Relaxed structures from a DFT study of Hf on Si's site in Si3N4 (P63/m)

They can include metastable forms and reference structures, such as a clean host or a free molecule. Learned potentials proposed many of the starting structures, and made any amorphous part.

A periodic cell (HfN96Si71), relaxed in HSE06:
168
Lattice="0 -13.1593 0 11.3963 -6.5797 0 -3.7988 6.5797 11.6104" pbc="T T T"
Si 6.209 -7.704 0.619
N 8.617 -15.316 0.732
Si 5.385 -14.676 0.726
Si 10.03 -14.32 0.739
N 5.206 -12.955 0.724
N 1.366 -11.197 0.721
Si -0.218 -10.503 0.726
Si 7.388 -10.478 0.739
N -0.002 -8.79 0.721
N 7.592 -8.755 0.721
N 4.816 -8.75 0.71
Si 1.583 -8.108 0.714
Si 9.195 -8.089 0.723
N 1.414 -6.382 0.719
N 9.005 -6.368 0.72
N 5.168 -4.504 0.67
Si 3.567 -3.874 0.706
N 1.039 -2.188 0.71
N 3.789 -2.168 0.726
Si 2.414 -1.139 0.717
N 8.977 -11.18 0.751
N 6.211 -6.626 1.914
N 3.793 -10.985 2.149
Si 6.011 -4.955 2.105
N 10.374 -17.592 2.183
Si 7.821 -15.79 2.187
N 6.224 -15.119 2.181
N 2.379 -13.368 2.174
N 10.036 -13.38 2.18
Si 5.177 -12.011 2.175
Si 9.835 -11.667 2.179
Si 2.204 -11.648 2.169
N 6.59 -11.009 2.184
Si 3.983 -9.271 2.157
N 2.407 -8.563 2.162
N 10.086 -8.514 2.155
Si 1.397 -5.44 2.175
Si 8.949 -5.423 2.169
N 0.02 -4.397 2.173
N 2.796 -4.414 2.169
N 7.613 -4.334 2.182
Si 0.245 -2.687 2.162
N 8.621 -15.287 3.635
Si 5.388 -14.673 3.631
Si 10.044 -14.308 3.641
N 5.198 -12.954 3.63
N 9.001 -11.314 3.637
N 1.376 -11.191 3.619
Si 7.444 -10.588 3.632
Si -0.211 -10.498 3.624
N 7.794 -8.938 3.626
N 0.005 -8.788 3.632
N 4.714 -8.809 3.629
Si 1.597 -8.115 3.629
Si 9.275 -8.133 3.625
Hf 6.317 -7.618 3.628
N 1.431 -6.387 3.629
N 8.885 -6.41 3.627
N 5.192 -4.631 3.63
Si 3.599 -3.921 3.628
N 1.043 -2.2 3.621
N 3.808 -2.204 3.625
Si 2.427 -1.163 3.616
Si 5.177 -12.011 5.085
Si 2.204 -11.647 5.069
N 3.793 -10.985 5.104
N 6.591 -11.009 5.081
Si 3.984 -9.271 5.101
N 2.408 -8.562 5.097
N -1.361 -6.801 5.103
Si 1.397 -5.44 5.084
Si 8.949 -5.422 5.084
Si -1.562 -5.088 5.095
N 0.019 -4.398 5.082
N 2.797 -4.414 5.087
N 7.613 -4.333 5.082
Si 0.244 -2.688 5.081
Si 7.822 -2.629 5.083
N 6.224 -1.96 5.082
N -1.311 -1.935 5.095
N 2.378 -0.209 5.057
N -1.023 2.148 5.066
Si 6.011 -4.954 5.154
N 6.211 -6.626 5.342
N 8.617 -15.312 6.54
N 5.206 -12.955 6.536
N 1.366 -11.193 6.514
N 8.977 -11.185 6.525
Si -0.219 -10.5 6.522
Si 7.388 -10.48 6.527
N -0.002 -8.788 6.545
N 4.817 -8.75 6.549
N 7.591 -8.756 6.533
Si 1.584 -8.107 6.544
Si 9.194 -8.09 6.527
Si -1.365 -7.738 6.55
N 1.414 -6.382 6.54
N 9.005 -6.368 6.533
N 1.039 -2.192 6.532
N 3.788 -2.169 6.523
Si 5.385 -1.517 6.536
Si 2.413 -1.141 6.509
Si 6.21 -7.704 6.637
N 5.169 -4.503 6.591
Si 3.568 -3.875 6.55
N 2.377 -0.191 7.946
Si 5.177 -12.002 7.981
N 3.797 -10.963 7.988
N 6.579 -10.979 7.979
Si 4.01 -9.25 7.999
N 2.425 -8.55 7.994
N -1.403 -6.778 7.989
Si 1.376 -5.427 7.987
Si -1.594 -5.056 7.983
Si 5.997 -5.037 8.018
N -0.004 -4.389 7.977
N 2.77 -4.398 7.995
N 7.594 -4.38 7.988
Si 0.209 -2.678 7.973
Si 7.806 -2.665 7.984
N -1.373 -1.968 7.976
N 6.226 -1.958 7.986
Si -2.427 1.156 7.984
Si 2.204 1.531 7.964
N -1.028 2.176 7.975
N 6.165 -6.763 8.073
Si 7.38 -10.481 9.433
N -0.005 -8.764 9.439
N 7.591 -8.767 9.44
Si 1.589 -8.095 9.441
Si -1.382 -7.725 9.437
N 1.409 -6.372 9.439
N -2.432 -4.603 9.43
Si 3.579 -3.896 9.446
N 1.016 -2.178 9.416
N 3.792 -2.182 9.422
Si -2.212 -1.519 9.427
Si 5.386 -1.513 9.433
Si 2.408 -1.147 9.378
N -2.392 0.205 9.431
N 5.204 0.209 9.431
N 1.366 1.993 9.404
Si -0.221 2.683 9.421
N -2.781 4.411 9.431
N 4.817 -8.757 9.454
Si 6.211 -7.729 9.486
N 5.165 -4.589 9.467
N 2.364 -0.184 10.794
Si 5.171 -12.003 10.88
N 3.793 -10.963 10.889
N 6.573 -10.986 10.882
Si 4.005 -9.249 10.898
N 2.427 -8.539 10.889
N -1.417 -6.773 10.881
N 6.193 -6.775 10.921
Si 1.378 -5.422 10.889
Si -1.594 -5.052 10.879
Si 6.004 -5.052 10.907
N -0.002 -4.384 10.875
N 2.778 -4.397 10.899
N 7.595 -4.386 10.887
Si 0.21 -2.671 10.871
Si 7.81 -2.673 10.878
N -1.376 -1.974 10.874
N 6.226 -1.963 10.882
Si -2.423 1.152 10.882
Si 2.196 1.541 10.853
N -1.029 2.181 10.872

A periodic cell (HfN96Si71, charge -1, net moment 1 μB), relaxed in HSE06:
168
Lattice="0 -13.1593 0 11.3963 -6.5797 0 -3.7988 6.5797 11.6104" pbc="T T T"
N 8.612 -15.347 0.727
N 3.829 -15.076 0.722
Si 5.429 -14.592 0.728
Si 10.008 -14.324 0.729
Si 2.408 -14.206 0.722
N 5.311 -12.869 0.732
N 1.38 -11.162 0.717
N 8.93 -11.206 0.735
Si -0.222 -10.501 0.711
Si 7.373 -10.464 0.741
N -0.018 -8.793 0.722
N 7.603 -8.757 0.733
N 4.813 -8.727 0.726
Si 1.578 -8.131 0.726
Si 9.195 -8.092 0.724
Si 6.223 -7.711 0.728
N 1.392 -6.423 0.728
N 8.99 -6.373 0.719
N 5.208 -4.673 0.728
Hf 3.287 -3.863 0.727
N 1.113 -2.25 0.726
N 10.38 -17.593 2.156
Si 7.804 -15.833 2.182
N 6.236 -15.103 2.179
N 9.964 -13.374 2.176
N 2.324 -13.32 2.198
Si 5.194 -11.971 2.187
Si 9.771 -11.652 2.18
Si 2.207 -11.601 2.177
N 3.804 -10.949 2.175
N 6.571 -10.933 2.202
Si 4.011 -9.233 2.181
N 2.416 -8.563 2.186
N 10.048 -8.533 2.166
N 6.204 -6.786 2.196
Si 1.333 -5.435 2.181
Si 8.963 -5.429 2.172
Si 5.999 -5.06 2.18
N -0.056 -4.397 2.183
N 7.598 -4.383 2.197
Si 0.223 -2.704 2.18
N 2.665 -4.481 2.527
N 8.616 -15.337 3.632
Si 5.385 -14.677 3.626
Si 10.017 -14.316 3.629
N 5.207 -12.947 3.623
N 1.38 -11.162 3.627
N 8.952 -11.199 3.637
Si -0.218 -10.5 3.598
Si 7.387 -10.47 3.647
N -0.018 -8.795 3.614
N 7.611 -8.764 3.644
N 4.82 -8.741 3.635
Si 1.567 -8.112 3.637
Si 9.203 -8.096 3.623
Si 6.229 -7.727 3.64
N 9.001 -6.38 3.62
N 1.009 -2.167 3.632
Si 2.411 -1.151 3.625
N 1.308 -6.421 3.659
N 5.193 -4.598 3.666
N 3.794 -2.195 3.654
Si 3.595 -3.923 3.769
N -1.015 2.151 5.035
Si 5.179 -12.007 5.078
Si 2.218 -11.637 5.066
N 3.806 -10.964 5.069
N 6.574 -10.981 5.087
Si 4.01 -9.247 5.081
N 2.425 -8.552 5.085
N -1.421 -6.787 5.079
N 6.196 -6.783 5.096
Si 1.376 -5.444 5.086
Si 8.975 -5.437 5.074
Si -1.588 -5.063 5.076
Si 6.02 -5.058 5.104
N 0.001 -4.388 5.085
N 7.608 -4.387 5.098
Si 0.214 -2.677 5.081
Si 7.811 -2.673 5.08
N -1.371 -1.974 5.077
N 6.226 -1.967 5.079
N 2.393 -0.203 5.076
N 2.785 -4.433 5.198
N 8.617 -15.332 6.53
N 5.206 -12.961 6.524
N 1.389 -11.184 6.508
N 8.971 -11.189 6.525
Si -0.202 -10.497 6.461
Si 7.387 -10.491 6.534
N 0 -8.779 6.505
N 4.816 -8.75 6.533
N 7.594 -8.779 6.539
Si 1.588 -8.101 6.535
Si 9.185 -8.105 6.527
Si -1.378 -7.735 6.527
Si 6.218 -7.733 6.541
N 8.992 -6.388 6.517
N 1.018 -2.167 6.531
N 3.802 -2.198 6.549
Si 5.392 -1.525 6.532
Si 2.424 -1.155 6.526
N 1.393 -6.383 6.554
N 5.188 -4.604 6.562
Si 3.597 -3.916 6.6
N -1.011 2.146 7.865
Si 5.176 -12.012 7.974
N 3.809 -10.966 7.962
N 6.58 -11.002 7.976
Si 4.009 -9.251 7.983
N 2.425 -8.545 7.988
N -1.412 -6.781 7.975
N 6.178 -6.788 7.991
Si 1.375 -5.428 7.996
Si -1.589 -5.056 7.974
Si 6.018 -5.063 8.005
N 0.001 -4.383 7.984
N 2.774 -4.405 8.029
N 7.606 -4.39 7.993
Si 0.21 -2.667 7.982
Si 7.815 -2.679 7.982
N -1.377 -1.976 7.977
N 6.232 -1.97 7.982
N 2.402 -0.203 7.972
Si -2.418 1.133 7.983
Si 2.22 1.521 7.964
Si -0.204 2.658 9.294
Si 7.376 -10.499 9.426
N -0.006 -8.773 9.403
N 4.817 -8.759 9.432
N 7.578 -8.795 9.437
Si 1.585 -8.095 9.442
Si -1.389 -7.729 9.429
Si 6.217 -7.737 9.439
N -2.424 -4.584 9.414
N 5.159 -4.617 9.444
N 1.021 -2.16 9.428
N 3.816 -2.184 9.435
Si -2.232 -1.535 9.425
Si 5.407 -1.516 9.436
Si 2.431 -1.148 9.427
N -2.488 0.157 9.41
N 5.207 0.203 9.426
N 1.394 1.982 9.401
N -2.789 4.412 9.43
N 1.401 -6.368 9.453
Si 3.592 -3.891 9.455
N -1.134 2.1 10.538
Si 5.164 -12.008 10.876
N 3.798 -10.963 10.864
N 6.58 -11.012 10.875
Si 4.005 -9.254 10.883
N 2.437 -8.523 10.887
N 6.166 -6.794 10.893
N -1.476 -6.74 10.855
Si 1.393 -5.391 10.888
Si 5.975 -5.072 10.899
Si -1.594 -5.021 10.866
N 0.003 -4.368 10.881
N 2.772 -4.354 10.892
N 7.544 -4.397 10.89
Si 0.212 -2.653 10.882
Si 7.822 -2.704 10.882
N -1.384 -1.985 10.876
N 6.251 -1.952 10.894
N 2.406 -0.207 10.87
Si -2.464 1.145 10.887
Si 2.2 1.519 10.887

A periodic cell (HfN96Si71), relaxed in DD-r2SCAN (24.8% exact exchange):
168
Lattice="0 -13.1054 0 11.3496 -6.5527 0 -3.7832 6.5527 11.5686" pbc="T T T"
Si 6.181 -7.676 0.617
N 8.579 -15.256 0.73
Si 5.362 -14.614 0.724
Si 9.987 -14.265 0.737
N 5.183 -12.901 0.722
N 1.362 -11.155 0.72
N 8.942 -11.137 0.749
Si -0.215 -10.462 0.724
Si 7.359 -10.438 0.738
N -0.003 -8.756 0.72
N 4.794 -8.718 0.708
N 7.56 -8.721 0.72
Si 1.575 -8.074 0.713
Si 9.156 -8.055 0.721
N 1.407 -6.355 0.717
N 8.967 -6.341 0.718
N 5.149 -4.488 0.668
Si 3.556 -3.861 0.704
N 1.032 -2.182 0.708
N 3.773 -2.161 0.724
Si 2.402 -1.138 0.716
N 6.185 -6.602 1.906
N 3.777 -10.941 2.142
Si 3.964 -9.234 2.15
N 10.042 -8.48 2.148
Si 5.987 -4.939 2.098
N 10.333 -17.521 2.176
Si 7.786 -15.726 2.18
N 6.196 -15.057 2.174
N 2.369 -13.318 2.167
N 9.994 -13.329 2.173
Si 5.156 -11.961 2.168
Si 2.195 -11.605 2.162
Si 9.795 -11.623 2.172
N 6.564 -10.965 2.177
N 2.395 -8.529 2.155
Si 1.393 -5.418 2.168
Si 8.913 -5.4 2.162
N 0.019 -4.381 2.167
N 2.786 -4.396 2.162
N 7.581 -4.318 2.175
Si 0.241 -2.677 2.155
N 8.583 -15.228 3.623
Si 5.365 -14.612 3.619
Si 10 -14.253 3.629
N 5.175 -12.9 3.618
N 8.966 -11.269 3.625
N 1.371 -11.148 3.607
Si -0.208 -10.457 3.612
Si 7.415 -10.547 3.62
N 7.762 -8.904 3.614
N 0.005 -8.754 3.62
N 4.692 -8.777 3.617
Si 1.589 -8.082 3.617
Si 9.235 -8.099 3.613
Hf 6.288 -7.589 3.616
N 1.425 -6.361 3.617
N 8.846 -6.383 3.614
N 5.173 -4.616 3.617
Si 3.586 -3.907 3.616
N 1.036 -2.195 3.609
N 3.792 -2.197 3.613
Si 2.415 -1.163 3.604
N 2.368 -0.212 5.04
N -1.017 2.139 5.048
Si 5.157 -11.961 5.068
Si 2.195 -11.604 5.052
N 6.565 -10.965 5.064
N 3.777 -10.942 5.086
Si 3.964 -9.235 5.084
N 2.395 -8.528 5.079
N -1.356 -6.777 5.086
Si 1.393 -5.418 5.066
Si 8.913 -5.399 5.067
Si -1.555 -5.072 5.077
Si 5.987 -4.939 5.137
N 0.018 -4.382 5.064
N 2.787 -4.397 5.07
N 7.581 -4.317 5.065
Si 0.24 -2.679 5.063
Si 7.787 -2.619 5.066
N 6.196 -1.951 5.065
N -1.308 -1.928 5.077
N 6.185 -6.602 5.326
N 8.579 -15.252 6.518
N 5.184 -12.901 6.513
N 1.361 -11.15 6.491
N 8.941 -11.142 6.503
Si -0.216 -10.459 6.499
Si 7.36 -10.439 6.504
N -0.002 -8.754 6.522
N 4.795 -8.718 6.526
N 7.56 -8.722 6.51
Si 1.576 -8.073 6.522
Si 9.155 -8.056 6.504
Si -1.362 -7.71 6.527
N 1.407 -6.355 6.517
N 8.967 -6.341 6.511
Si 3.556 -3.862 6.528
N 1.031 -2.186 6.509
N 3.772 -2.162 6.501
Si 5.362 -1.509 6.514
Si 2.4 -1.14 6.487
Si 6.182 -7.676 6.614
N 5.15 -4.488 6.568
N -0.005 -4.373 7.949
Si 0.205 -2.669 7.945
N -1.371 -1.96 7.949
N 2.367 -0.195 7.918
Si 2.195 1.52 7.936
N -1.022 2.167 7.947
Si 5.157 -11.952 7.953
N 3.78 -10.92 7.96
N 6.553 -10.935 7.951
Si 3.99 -9.214 7.971
N 2.412 -8.515 7.966
N -1.398 -6.754 7.961
N 6.139 -6.74 8.044
Si 1.372 -5.405 7.959
Si -1.587 -5.04 7.955
Si 5.972 -5.021 7.99
N 2.76 -4.381 7.967
N 7.562 -4.364 7.96
Si 7.771 -2.655 7.956
N 6.197 -1.951 7.958
Si -2.416 1.152 7.956
Si 2.396 -1.147 9.346
Si 7.352 -10.441 9.4
N -0.005 -8.73 9.406
N 4.794 -8.725 9.421
N 7.56 -8.733 9.407
Si 1.581 -8.061 9.408
Si -1.379 -7.698 9.404
N 1.402 -6.345 9.406
N -2.42 -4.587 9.397
N 5.145 -4.574 9.434
Si 3.566 -3.882 9.413
N 1.009 -2.173 9.383
N 3.775 -2.175 9.388
Si -2.204 -1.512 9.395
Si 5.362 -1.506 9.399
N -2.383 0.204 9.398
N 5.181 0.209 9.398
N 1.361 1.981 9.371
Si -0.217 2.67 9.388
N -2.772 4.389 9.398
Si 6.183 -7.701 9.452
Si 5.151 -11.953 10.841
N 6.547 -10.942 10.844
N -1.412 -6.75 10.842
Si -1.587 -5.036 10.841
N -0.003 -4.368 10.837
N 7.563 -4.37 10.848
Si 0.206 -2.662 10.832
Si 7.775 -2.663 10.84
N -1.374 -1.966 10.836
N 6.198 -1.955 10.844
N 2.354 -0.188 10.756
Si -2.412 1.148 10.843
Si 2.188 1.531 10.814
N -1.024 2.172 10.834
N 3.777 -10.92 10.85
Si 3.986 -9.213 10.86
N 2.414 -8.504 10.851
N 6.167 -6.752 10.882
Si 1.374 -5.4 10.85
Si 5.979 -5.036 10.868
N 2.767 -4.379 10.86

A periodic cell (HfN96Si71, charge -1, net moment 1 μB), relaxed in DD-r2SCAN (24.8% exact exchange):
168
Lattice="0 -13.1054 0 11.3496 -6.5527 0 -3.7832 6.5527 11.5686" pbc="T T T"
N 8.574 -15.286 0.726
N 3.81 -15.017 0.721
Si 5.403 -14.533 0.727
Si 9.965 -14.268 0.727
Si 2.395 -14.15 0.72
N 5.286 -12.817 0.731
N 8.896 -11.161 0.733
N 1.376 -11.118 0.715
Si -0.218 -10.458 0.71
Si 7.345 -10.422 0.74
N -0.019 -8.758 0.721
N 4.791 -8.693 0.725
N 7.572 -8.721 0.731
Si 1.57 -8.096 0.725
Si 9.155 -8.056 0.723
Si 6.195 -7.681 0.727
N 1.383 -6.398 0.727
N 8.953 -6.344 0.717
N 5.19 -4.657 0.727
Hf 3.271 -3.853 0.726
N 1.103 -2.24 0.725
N 10.339 -17.52 2.15
Si 7.769 -15.768 2.175
N 6.207 -15.041 2.173
N 2.315 -13.268 2.192
N 9.923 -13.322 2.169
Si 5.173 -11.921 2.18
Si 2.199 -11.556 2.171
Si 9.732 -11.607 2.174
N 3.788 -10.904 2.169
N 6.546 -10.889 2.195
Si 3.991 -9.194 2.174
N 2.403 -8.527 2.18
N 10.003 -8.497 2.16
N 6.179 -6.761 2.19
Si 1.33 -5.41 2.172
Si 8.928 -5.405 2.166
Si 5.975 -5.042 2.174
N -0.056 -4.378 2.177
N 7.566 -4.366 2.19
Si 0.218 -2.691 2.174
N 2.658 -4.467 2.524
N 8.578 -15.276 3.62
Si 5.362 -14.614 3.614
Si 9.973 -14.26 3.617
N 5.185 -12.892 3.611
N 8.918 -11.154 3.625
N 1.376 -11.118 3.615
Si -0.215 -10.457 3.587
Si 7.359 -10.429 3.634
N -0.018 -8.759 3.602
N 4.798 -8.706 3.623
N 7.579 -8.729 3.632
Si 1.559 -8.076 3.625
Si 9.163 -8.061 3.612
Si 6.201 -7.697 3.629
N 1.301 -6.392 3.647
N 8.964 -6.351 3.609
N 1.002 -2.16 3.62
N 3.778 -2.186 3.642
Si 2.399 -1.149 3.614
N 5.175 -4.58 3.655
Si 3.584 -3.907 3.757
Si 2.21 -11.592 5.049
N -1.009 2.143 5.018
Si 5.159 -11.956 5.061
N 3.791 -10.919 5.052
N 6.549 -10.935 5.07
Si 3.99 -9.209 5.064
N 2.412 -8.515 5.068
N -1.416 -6.762 5.062
N 6.17 -6.758 5.079
Si 1.372 -5.419 5.069
Si 8.94 -5.412 5.057
Si -1.581 -5.045 5.059
Si 5.997 -5.04 5.088
N 0.001 -4.37 5.068
N 7.577 -4.369 5.081
Si 0.21 -2.666 5.064
Si 7.776 -2.662 5.064
N -1.368 -1.965 5.061
N 6.199 -1.958 5.062
N 2.383 -0.204 5.06
N 2.776 -4.413 5.181
Si -0.198 -10.454 6.439
N 8.579 -15.271 6.508
N 5.184 -12.906 6.502
N 1.386 -11.139 6.486
N 8.937 -11.144 6.503
Si 7.359 -10.448 6.511
N -0.001 -8.743 6.483
N 4.793 -8.716 6.511
N 7.563 -8.743 6.517
Si 1.58 -8.065 6.513
Si 9.146 -8.069 6.505
Si -1.375 -7.706 6.504
Si 6.191 -7.704 6.519
N 1.386 -6.354 6.531
N 8.954 -6.36 6.495
N 5.169 -4.586 6.54
N 1.011 -2.16 6.509
N 3.787 -2.189 6.527
Si 5.369 -1.516 6.51
Si 2.412 -1.152 6.504
Si 3.585 -3.9 6.577
N -1.005 2.138 7.838
Si 5.157 -11.961 7.947
N 6.555 -10.956 7.948
N 3.793 -10.921 7.934
N -1.407 -6.756 7.948
Si -1.581 -5.038 7.946
N 2.392 -0.205 7.944
Si 2.213 1.512 7.936
Si 3.989 -9.212 7.956
N 2.413 -8.509 7.961
N 6.153 -6.763 7.964
Si 1.371 -5.404 7.969
Si 5.995 -5.045 7.978
N 0.001 -4.365 7.956
N 2.765 -4.386 8.001
N 7.575 -4.372 7.966
Si 0.206 -2.656 7.954
Si 7.78 -2.668 7.954
N -1.374 -1.967 7.95
N 6.204 -1.961 7.955
Si -2.406 1.131 7.956
Si -0.2 2.647 9.262
Si 7.348 -10.457 9.394
N 7.546 -8.759 9.404
N -0.006 -8.737 9.37
N 4.794 -8.724 9.4
Si 1.577 -8.06 9.409
Si -1.385 -7.699 9.396
Si 6.189 -7.708 9.407
N 1.395 -6.339 9.42
N -2.413 -4.567 9.381
N 5.14 -4.6 9.412
Si 3.579 -3.877 9.423
N 1.014 -2.153 9.396
N 3.799 -2.176 9.402
Si -2.225 -1.525 9.393
Si 5.383 -1.507 9.404
Si 2.419 -1.146 9.394
N -2.479 0.159 9.377
N 5.185 0.204 9.393
N 1.391 1.973 9.368
N -2.779 4.393 9.398
N -1.125 2.088 10.496
Si 5.145 -11.957 10.839
N 6.555 -10.966 10.837
N 3.783 -10.919 10.826
Si 3.985 -9.216 10.845
N 2.424 -8.488 10.849
N -1.47 -6.715 10.818
Si -1.587 -5.003 10.828
N 0.003 -4.351 10.844
Si 7.786 -2.691 10.844
Si 0.208 -2.642 10.844
N -1.381 -1.976 10.838
N 2.396 -0.209 10.832
Si 2.191 1.51 10.849
N 6.14 -6.769 10.855
Si 1.389 -5.368 10.85
Si 5.952 -5.054 10.861
N 7.512 -4.378 10.852
N 2.762 -4.336 10.855
N 6.222 -1.943 10.856
Si -2.451 1.143 10.851

A periodic cell (HfN96Si71), relaxed in r2SCAN:
168
Lattice="0 -13.173 0 11.4081 -6.5865 0 -3.8027 6.5865 11.6245" pbc="T T T"
Si 6.214 -7.717 0.623
N 8.623 -15.334 0.733
Si 5.389 -14.689 0.728
Si 10.038 -14.338 0.741
N 5.211 -12.967 0.726
N 1.369 -11.212 0.723
Si -0.216 -10.515 0.727
Si 7.397 -10.492 0.741
N -0.003 -8.801 0.723
N 4.818 -8.762 0.712
N 7.6 -8.767 0.723
Si 1.584 -8.115 0.716
Si 9.203 -8.097 0.725
N 1.415 -6.388 0.721
N 9.014 -6.374 0.722
N 5.175 -4.514 0.672
Si 3.574 -3.882 0.708
N 1.037 -2.192 0.712
N 3.792 -2.173 0.728
Si 2.414 -1.144 0.719
N 8.987 -11.195 0.752
N 6.217 -6.638 1.919
Si 6.018 -4.967 2.11
N 10.387 -17.61 2.186
Si 7.826 -15.808 2.19
N 6.228 -15.134 2.184
N 2.381 -13.386 2.178
N 10.044 -13.397 2.184
Si 5.183 -12.023 2.178
Si 2.206 -11.664 2.173
Si 9.844 -11.683 2.183
N 3.796 -10.998 2.153
N 6.598 -11.021 2.187
Si 3.984 -9.282 2.16
N 2.408 -8.572 2.165
N 10.093 -8.524 2.159
Si 1.4 -5.445 2.178
Si 8.961 -5.427 2.173
N 0.019 -4.403 2.177
N 2.801 -4.419 2.173
N 7.62 -4.341 2.185
Si 0.241 -2.691 2.166
N 8.628 -15.307 3.641
Si 5.392 -14.687 3.636
Si 10.051 -14.327 3.646
N 5.203 -12.967 3.635
N 9.011 -11.325 3.642
N 1.378 -11.206 3.625
Si 7.452 -10.598 3.638
Si -0.209 -10.511 3.63
N 7.798 -8.946 3.632
N 0.005 -8.798 3.638
N 4.716 -8.822 3.634
Si 1.597 -8.122 3.635
Si 9.28 -8.139 3.63
Hf 6.316 -7.631 3.633
N 1.432 -6.393 3.634
N 8.897 -6.414 3.632
N 5.198 -4.639 3.635
Si 3.604 -3.927 3.633
N 1.04 -2.205 3.627
N 3.811 -2.207 3.631
Si 2.427 -1.168 3.622
Si 5.184 -12.023 5.092
Si 2.206 -11.664 5.077
N 3.796 -10.998 5.11
N 6.598 -11.021 5.088
Si 3.984 -9.282 5.109
N 2.408 -8.571 5.104
N -1.364 -6.811 5.11
Si 1.4 -5.445 5.091
Si 8.961 -5.427 5.091
Si -1.564 -5.097 5.101
N 0.018 -4.404 5.089
N 2.801 -4.42 5.094
N 7.62 -4.34 5.09
Si 0.24 -2.692 5.088
Si 7.827 -2.633 5.09
N 6.229 -1.961 5.089
N -1.316 -1.938 5.101
N 2.38 -0.213 5.065
N -1.022 2.15 5.073
Si 6.018 -4.966 5.16
N 6.217 -6.638 5.348
N 8.623 -15.33 6.549
N 5.211 -12.968 6.545
N 1.368 -11.208 6.523
N 8.987 -11.2 6.534
Si -0.217 -10.513 6.531
Si 7.398 -10.494 6.536
N 7.599 -8.768 6.542
Si 9.202 -8.097 6.536
N 1.415 -6.388 6.548
N 9.014 -6.374 6.542
N 1.036 -2.196 6.54
N 3.792 -2.174 6.532
Si 5.389 -1.516 6.545
Si 2.413 -1.147 6.519
N -0.002 -8.799 6.554
N 4.819 -8.762 6.557
Si 1.585 -8.114 6.553
Si -1.369 -7.749 6.558
Si 6.214 -7.717 6.644
N 5.176 -4.514 6.598
Si 3.575 -3.883 6.559
Si 5.183 -12.014 7.992
N 3.8 -10.977 7.998
N 6.587 -10.992 7.989
Si 4.01 -9.261 8.01
N 2.425 -8.559 8.005
N -1.406 -6.789 8
Si 1.379 -5.432 7.998
Si -1.595 -5.066 7.993
Si 6.003 -5.048 8.028
N -0.005 -4.395 7.988
N 2.775 -4.404 8.006
N 7.601 -4.387 7.999
Si 0.206 -2.682 7.983
Si 7.811 -2.669 7.994
N -1.377 -1.97 7.987
N 6.23 -1.96 7.996
N 2.379 -0.196 7.957
Si -2.428 1.158 7.994
Si 2.206 1.527 7.975
N -1.027 2.177 7.985
N 6.171 -6.775 8.082
Si 7.39 -10.495 9.445
Si -1.386 -7.737 9.449
N -2.433 -4.611 9.442
N 1.014 -2.183 9.428
N 3.795 -2.187 9.434
Si -2.215 -1.519 9.44
Si 5.39 -1.514 9.445
Si 2.408 -1.153 9.392
N -2.395 0.205 9.444
N 5.209 0.21 9.443
N 1.368 1.99 9.417
Si -0.218 2.683 9.434
N -2.786 4.413 9.444
N -0.005 -8.775 9.451
N 4.819 -8.769 9.466
N 7.599 -8.778 9.453
Si 1.589 -8.103 9.453
Si 6.215 -7.741 9.497
N 1.41 -6.378 9.451
N 5.171 -4.598 9.479
Si 3.585 -3.903 9.459
N 2.366 -0.189 10.809
Si 5.178 -12.015 10.894
N 3.797 -10.976 10.903
N 6.581 -10.999 10.896
Si 4.006 -9.26 10.912
N 2.427 -8.548 10.904
N -1.419 -6.784 10.895
N 6.199 -6.786 10.934
Si 1.381 -5.428 10.903
Si -1.595 -5.062 10.893
Si 6.01 -5.062 10.921
N -0.003 -4.391 10.889
N 2.782 -4.403 10.913
N 7.603 -4.392 10.901
Si 0.207 -2.675 10.884
Si 7.815 -2.676 10.893
N -1.38 -1.976 10.889
N 6.23 -1.965 10.896
Si -2.424 1.154 10.896
Si 2.199 1.538 10.867
N -1.028 2.182 10.887
